Relaxed structures: Pnnm PtO2(100) on Cmc21 ZrGeTe4(010)

6 cells of PtO2(100) on 2 of ZrGeTe4(010), with [01-2] along [100]; the film is strained by +3.1% and +0.4% in the plane and −1.9% along its normal. The learned potential PET-MAD placed the film on the substrate, for up to three pairs of terminations. DFT then relaxed up to 6 Å on each side of the interface, with the rest of the substrate held and the rest of the film rigid, and the same atoms of each slab alone.

The interface (12 Ge, 120 O, 60 Pt, 48 Te and 12 Zr atoms), relaxed in r2SCAN+rVV10:
252
Lattice="7.9903 0 0 0 11.0912 0 0 0 60.48" pbc="T T F"
Te 0.006 10.726 7.206
Te 4.001 10.726 7.206
Te 0.002 2.08 8.443
Te 3.998 2.08 8.443
Te 1.993 8.044 8.8
Te 5.988 8.044 8.8
Zr 1.999 0.023 9.326
Zr 5.994 0.023 9.326
Te 1.996 4.697 10.446
Te 5.991 4.697 10.446
Ge 3.994 7.691 10.561
Ge 7.989 7.691 10.561
Ge 1.997 2.131 11.245
Ge 5.992 2.131 11.245
Te 0.003 10.258 11.364
Te 3.998 10.258 11.364
Zr 0 5.552 12.471
Zr 3.995 5.552 12.471
Te 0 2.52 12.989
Te 3.995 2.52 12.989
Te 1.998 7.613 13.322
Te 5.993 7.613 13.322
Te 1.998 5.219 14.655
Te 5.993 5.219 14.655
Te 1.998 10.764 15.248
Te 5.993 10.764 15.248
Te 1.998 2.068 16.581
Te 5.993 2.068 16.581
Te 0 8.065 16.913
Te 3.995 8.065 16.913
Zr 0 0.006 17.431
Zr 3.995 0.006 17.431
Te 0 4.695 18.565
Te 3.995 4.695 18.565
Ge 1.998 7.665 18.664
Ge 5.993 7.665 18.664
Ge 0 2.119 19.366
Ge 3.995 2.119 19.366
Te 1.998 10.241 19.465
Te 5.993 10.241 19.465
Zr 1.998 5.552 20.599
Zr 5.993 5.552 20.599
Te 1.998 2.52 21.117
Te 5.993 2.52 21.117
Te 0 7.613 21.449
Te 3.995 7.613 21.449
Te 0 5.219 22.782
Te 3.995 5.219 22.782
Te 0 10.764 23.375
Te 3.995 10.764 23.375
Te 0 2.068 24.709
Te 3.995 2.068 24.709
Te 1.998 8.065 25.041
Te 5.993 8.065 25.041
Zr 2.015 11.089 25.542
Zr 5.976 11.081 25.549
Te 5.795 4.654 26.76
Ge 7.979 7.73 26.795
Te 2.128 4.752 26.878
Ge 4.009 7.667 26.854
Ge 2.159 2.142 27.41
Ge 5.977 2.06 27.535
Te 3.986 10.273 27.597
Te 7.988 10.277 27.567
Zr 7.82 5.498 28.569
Te 0.139 2.341 29.118
Zr 4.002 5.465 29.198
Te 3.98 2.348 29.445
Te 2.05 7.7 29.439
Te 5.979 7.615 29.667
Te 6.283 4.162 30.69
Te 1.028 5.775 31.173
O 3.591 5.214 31.293
O 6.177 1.55 31.707
O 0.877 3.399 31.709
O 6.046 7.372 31.722
O 3.498 10.884 31.693
O 0.753 9.191 31.803
Pt 2.716 3.551 32.463
Pt 5.269 5.603 32.501
Pt 5.253 0.068 32.634
Pt 7.946 1.837 32.641
Pt 7.941 7.551 32.62
Pt 2.586 9.407 32.636
O 1.919 1.865 33.188
O 4.595 3.786 33.157
O 4.512 9.381 33.241
O 7.188 0.091 33.252
O 1.856 7.62 33.291
O 7.068 5.842 33.385
O 1.717 4.96 33.949
O 7.149 2.986 34.122
O 4.43 6.683 34.123
O 4.497 1.075 34.181
O 7.126 8.542 34.193
O 1.83 10.31 34.233
Pt 2.573 1.009 34.837
Pt 5.234 2.878 34.812
Pt 7.89 4.747 34.825
Pt 2.544 6.587 34.833
Pt 5.205 8.419 34.833
Pt 7.875 10.265 34.854
O 0.623 0.975 35.438
O 3.278 2.822 35.415
O 5.945 4.642 35.46
O 0.618 6.521 35.465
O 3.293 8.363 35.474
O 5.934 10.218 35.456
O 3.279 0.053 36.44
O 5.942 1.899 36.408
O 0.638 3.738 36.379
O 3.281 5.577 36.389
O 5.937 7.433 36.413
O 0.614 9.289 36.437
Pt 5.219 0.107 37.032
Pt 7.885 1.957 37.019
Pt 2.561 3.797 37.016
Pt 5.216 5.644 37.022
Pt 7.879 7.497 37.033
Pt 2.558 9.348 37.038
O 7.161 0.159 37.627
O 1.834 2.007 37.627
O 4.497 3.856 37.627
O 7.161 5.704 37.627
O 1.834 7.553 37.627
O 4.497 9.401 37.627
O 4.499 1.081 38.614
O 7.162 2.93 38.614
O 1.836 4.778 38.614
O 4.499 6.627 38.614
O 7.162 8.475 38.614
O 1.836 10.324 38.614
Pt 2.552 1.032 39.223
Pt 5.216 2.88 39.223
Pt 7.879 4.729 39.223
Pt 2.552 6.577 39.223
Pt 5.216 8.426 39.223
Pt 7.879 10.274 39.223
O 0.604 0.984 39.829
O 3.267 2.832 39.829
O 5.93 4.681 39.829
O 0.604 6.529 39.829
O 3.267 8.378 39.829
O 5.93 10.226 39.829
O 3.269 0.061 40.823
O 5.932 1.91 40.823
O 0.606 3.759 40.823
O 3.269 5.607 40.823
O 5.932 7.456 40.823
O 0.606 9.304 40.823
Pt 5.216 0.109 41.43
Pt 7.88 1.958 41.43
Pt 2.553 3.806 41.43
Pt 5.216 5.655 41.43
Pt 7.88 7.503 41.43
Pt 2.553 9.352 41.43
O 7.161 0.159 42.041
O 1.834 2.007 42.041
O 4.497 3.856 42.041
O 7.161 5.704 42.041
O 1.834 7.553 42.041
O 4.497 9.401 42.041
O 4.499 1.081 43.028
O 7.162 2.93 43.028
O 1.836 4.778 43.028
O 4.499 6.627 43.028
O 7.162 8.475 43.028
O 1.836 10.324 43.028
Pt 2.552 1.032 43.637
Pt 5.216 2.88 43.637
Pt 7.879 4.729 43.637
Pt 2.552 6.577 43.637
Pt 5.216 8.426 43.637
Pt 7.879 10.274 43.637
O 0.604 0.984 44.243
O 3.267 2.832 44.243
O 5.93 4.681 44.243
O 0.604 6.529 44.243
O 3.267 8.378 44.243
O 5.93 10.226 44.243
O 3.269 0.061 45.236
O 5.932 1.91 45.236
O 0.606 3.759 45.236
O 3.269 5.607 45.236
O 5.932 7.456 45.236
O 0.606 9.304 45.236
Pt 5.216 0.109 45.843
Pt 7.88 1.958 45.843
Pt 2.553 3.806 45.843
Pt 5.216 5.655 45.843
Pt 7.88 7.503 45.843
Pt 2.553 9.352 45.843
O 7.161 0.159 46.455
O 1.834 2.007 46.455
O 4.497 3.856 46.455
O 7.161 5.704 46.455
O 1.834 7.553 46.455
O 4.497 9.401 46.455
O 4.499 1.081 47.442
O 7.162 2.93 47.442
O 1.836 4.778 47.442
O 4.499 6.627 47.442
O 7.162 8.475 47.442
O 1.836 10.324 47.442
Pt 2.552 1.032 48.05
Pt 5.216 2.88 48.05
Pt 7.879 4.729 48.05
Pt 2.552 6.577 48.05
Pt 5.216 8.426 48.05
Pt 7.879 10.274 48.05
O 0.617 0.968 48.682
O 3.28 2.816 48.682
O 5.943 4.665 48.682
O 0.617 6.513 48.682
O 3.28 8.362 48.682
O 5.943 10.21 48.682
O 3.277 0.052 49.628
O 5.94 1.9 49.628
O 0.613 3.749 49.628
O 3.277 5.597 49.628
O 5.94 7.446 49.628
O 0.613 9.294 49.628
Pt 5.218 0.11 50.262
Pt 7.882 1.958 50.262
Pt 2.555 3.807 50.262
Pt 5.218 5.655 50.262
Pt 7.882 7.504 50.262
Pt 2.555 9.352 50.262
O 7.159 0.169 50.91
O 1.832 2.018 50.91
O 4.495 3.866 50.91
O 7.159 5.715 50.91
O 1.832 7.563 50.91
O 4.495 9.412 50.91
O 4.516 1.07 51.842
O 7.179 2.918 51.842
O 1.852 4.767 51.842
O 4.516 6.615 51.842
O 7.179 8.464 51.842
O 1.852 10.312 51.842
Pt 2.571 1.028 52.448
Pt 5.234 2.876 52.448
Pt 7.898 4.725 52.448
Pt 2.571 6.573 52.448
Pt 5.234 8.422 52.448
Pt 7.898 10.27 52.448
O 0.778 0.767 53.274
O 3.441 2.616 53.274
O 6.104 4.464 53.274
O 0.778 6.313 53.274
O 3.441 8.162 53.274
O 6.104 10.01 53.274

The strained slab of Pnnm PtO2(100) alone (120 O and 60 Pt atoms), relaxed in r2SCAN+rVV10:
180
Lattice="7.9903 0 0 0 11.0912 0 0 0 34.56" pbc="T T F"
O 6.141 1.66 6.515
O 0.815 3.509 6.515
O 3.478 5.357 6.515
O 6.142 7.206 6.515
O 0.814 9.054 6.515
O 3.478 10.903 6.515
Pt 5.256 0.11 7.388
Pt 7.919 1.959 7.387
Pt 2.592 3.807 7.388
Pt 5.256 5.656 7.387
Pt 7.919 7.504 7.388
Pt 2.592 9.353 7.387
O 7.192 0.149 7.989
O 1.865 1.998 7.989
O 4.529 3.846 7.989
O 7.192 5.695 7.989
O 1.866 7.543 7.989
O 4.529 9.392 7.989
O 4.492 1.085 8.944
O 7.155 2.934 8.944
O 1.829 4.783 8.944
O 4.492 6.631 8.944
O 7.155 8.48 8.944
O 1.828 10.328 8.944
Pt 2.556 1.027 9.572
Pt 5.219 2.876 9.572
Pt 7.883 4.724 9.572
Pt 2.556 6.573 9.572
Pt 5.22 8.421 9.572
Pt 7.883 10.27 9.572
O 0.621 0.96 10.193
O 3.284 2.808 10.193
O 5.948 4.657 10.193
O 0.621 6.505 10.193
O 3.285 8.354 10.193
O 5.948 10.202 10.193
O 3.281 0.038 11.162
O 5.945 1.887 11.161
O 0.618 3.735 11.161
O 3.281 5.584 11.161
O 5.945 7.432 11.162
O 0.618 9.281 11.161
Pt 5.221 0.097 11.772
Pt 7.884 1.945 11.772
Pt 2.558 3.794 11.772
Pt 5.221 5.642 11.772
Pt 7.884 7.491 11.772
Pt 2.557 9.339 11.772
O 7.164 0.15 12.372
O 1.837 1.999 12.372
O 4.5 3.847 12.372
O 7.164 5.696 12.372
O 1.837 7.544 12.372
O 4.5 9.393 12.372
O 4.502 1.072 13.359
O 7.165 2.921 13.359
O 1.838 4.769 13.359
O 4.502 6.618 13.359
O 7.165 8.466 13.359
O 1.838 10.315 13.359
Pt 2.555 1.023 13.968
Pt 5.218 2.872 13.968
Pt 7.882 4.72 13.968
Pt 2.555 6.569 13.968
Pt 5.218 8.417 13.968
Pt 7.882 10.266 13.968
O 0.606 0.975 14.574
O 3.27 2.824 14.574
O 5.933 4.672 14.574
O 0.606 6.521 14.574
O 3.27 8.369 14.574
O 5.933 10.218 14.574
O 3.272 0.053 15.567
O 5.935 1.901 15.567
O 0.608 3.75 15.567
O 3.272 5.598 15.567
O 5.935 7.447 15.567
O 0.608 9.295 15.567
Pt 5.219 0.101 16.174
Pt 7.882 1.949 16.174
Pt 2.556 3.797 16.174
Pt 5.219 5.646 16.174
Pt 7.882 7.495 16.174
Pt 2.556 9.343 16.174
O 7.164 0.15 16.785
O 1.837 1.999 16.785
O 4.5 3.847 16.785
O 7.164 5.696 16.785
O 1.837 7.544 16.785
O 4.5 9.393 16.785
O 4.502 1.072 17.772
O 7.165 2.921 17.772
O 1.838 4.769 17.772
O 4.502 6.618 17.772
O 7.165 8.466 17.772
O 1.838 10.315 17.772
Pt 2.555 1.023 18.381
Pt 5.218 2.872 18.381
Pt 7.882 4.72 18.381
Pt 2.555 6.569 18.381
Pt 5.218 8.417 18.381
Pt 7.882 10.266 18.381
O 0.606 0.975 18.987
O 3.27 2.824 18.987
O 5.933 4.672 18.987
O 0.606 6.521 18.987
O 3.27 8.369 18.987
O 5.933 10.218 18.987
O 3.272 0.053 19.981
O 5.935 1.901 19.981
O 0.608 3.75 19.981
O 3.272 5.598 19.981
O 5.935 7.447 19.981
O 0.608 9.295 19.981
Pt 5.219 0.101 20.587
Pt 7.882 1.949 20.587
Pt 2.556 3.797 20.587
Pt 5.219 5.646 20.587
Pt 7.882 7.495 20.587
Pt 2.556 9.343 20.587
O 7.164 0.15 21.199
O 1.837 1.999 21.199
O 4.5 3.847 21.199
O 7.164 5.696 21.199
O 1.837 7.544 21.199
O 4.5 9.393 21.199
O 4.502 1.072 22.186
O 7.165 2.921 22.186
O 1.838 4.769 22.186
O 4.502 6.618 22.186
O 7.165 8.466 22.186
O 1.838 10.315 22.186
Pt 2.555 1.023 22.795
Pt 5.218 2.872 22.795
Pt 7.882 4.72 22.795
Pt 2.555 6.569 22.795
Pt 5.218 8.417 22.795
Pt 7.882 10.266 22.795
O 0.619 0.959 23.427
O 3.283 2.807 23.427
O 5.946 4.656 23.427
O 0.619 6.504 23.427
O 3.283 8.353 23.427
O 5.946 10.201 23.427
O 3.28 0.043 24.373
O 5.943 1.891 24.373
O 0.616 3.74 24.373
O 3.28 5.589 24.373
O 5.943 7.437 24.373
O 0.616 9.286 24.373
Pt 5.221 0.101 25.007
Pt 7.884 1.95 25.007
Pt 2.557 3.798 25.007
Pt 5.221 5.647 25.007
Pt 7.884 7.495 25.007
Pt 2.557 9.344 25.007
O 7.161 0.16 25.654
O 1.834 2.009 25.654
O 4.498 3.857 25.654
O 7.161 5.706 25.654
O 1.834 7.554 25.654
O 4.498 9.403 25.654
O 4.519 1.061 26.586
O 7.182 2.91 26.586
O 1.855 4.758 26.586
O 4.519 6.607 26.586
O 7.182 8.455 26.586
O 1.855 10.304 26.586
Pt 2.574 1.019 27.192
Pt 5.237 2.868 27.192
Pt 7.901 4.716 27.192
Pt 2.574 6.564 27.192
Pt 5.237 8.413 27.192
Pt 7.901 10.262 27.192
O 0.78 0.759 28.018
O 3.444 2.607 28.018
O 6.107 4.456 28.018
O 0.78 6.304 28.018
O 3.444 8.153 28.018
O 6.107 10.001 28.018
